Relaxed point defects in Ti2V2C3 (C2/m)

Each is one defect in a periodic cell, named by the atoms that it adds and removes. Nearby atoms may have rearranged, and its site needn't be the most stable one. Unless it was free, the lattice is the bulk crystal's, which may come from another functional.

Cl in place of one C atom (C29ClTi20V20), relaxed in r2SCAN:
70
Lattice="-3.7984 7.5525 -4.9564 -3.7984 -7.5525 -4.9564 -10.0649 0 0.0158" pbc="T T T"
Ti -13.977 0 -9.241
C -15.411 -1.527 -8.628
C -10.424 0 -8.636
C -15.411 1.527 -8.628
V -11.667 -1.507 -8.143
V -11.667 1.507 -8.143
V -6.486 0 -8.029
V -14.867 -4.529 -6.692
V -9.823 -3.017 -6.699
V -14.835 -1.526 -6.68
V -9.837 0 -6.697
V -14.835 1.526 -6.68
V -9.823 3.017 -6.699
V -14.867 4.529 -6.692
C -11.023 -4.504 -6.219
C -6.015 -3.022 -6.221
C -11.056 -1.508 -6.213
C -5.985 0 -6.175
C -11.056 1.508 -6.213
C -6.015 3.022 -6.221
C -11.023 4.504 -6.219
Ti -12.361 -5.937 -5.635
Ti -7.479 -4.519 -5.62
Ti -12.494 -3.018 -5.603
Ti -7.455 -1.509 -5.6
Ti -12.507 0 -5.613
Ti -7.455 1.509 -5.6
Ti -12.494 3.018 -5.603
Ti -7.479 4.519 -5.62
Ti -12.361 5.937 -5.635
C -3.798 -4.551 -4.956
C -3.798 -1.519 -4.956
C -3.798 1.519 -4.956
C -3.798 4.551 -4.956
C -8.831 -6.035 -4.948
C -8.831 -3.003 -4.948
C -8.831 0 -4.948
C -8.831 3.003 -4.948
C -8.831 6.035 -4.948
Ti -5.3 -5.937 -4.261
Ti -10.183 -4.519 -4.277
Ti -5.168 -3.018 -4.294
Ti -10.207 -1.509 -4.297
Ti -5.155 0 -4.284
Ti -10.207 1.509 -4.297
Ti -5.168 3.018 -4.294
Ti -10.183 4.519 -4.277
Ti -5.3 5.937 -4.261
C -6.639 -4.504 -3.678
C -11.646 -3.022 -3.676
C -6.606 -1.508 -3.684
C -11.677 0 -3.722
C -6.606 1.508 -3.684
C -11.646 3.022 -3.676
C -6.639 4.504 -3.678
V -2.795 -4.529 -3.205
V -7.838 -3.017 -3.198
V -2.827 -1.526 -3.217
V -7.825 0 -3.2
V -2.827 1.526 -3.217
V -7.838 3.017 -3.198
V -2.795 4.529 -3.205
V -11.176 0 -1.868
V -5.994 -1.507 -1.754
V -5.994 1.507 -1.754
C -2.25 -1.527 -1.269
C -7.238 0 -1.261
C -2.25 1.527 -1.269
Ti -3.685 0 -0.655
Cl 0 0 0
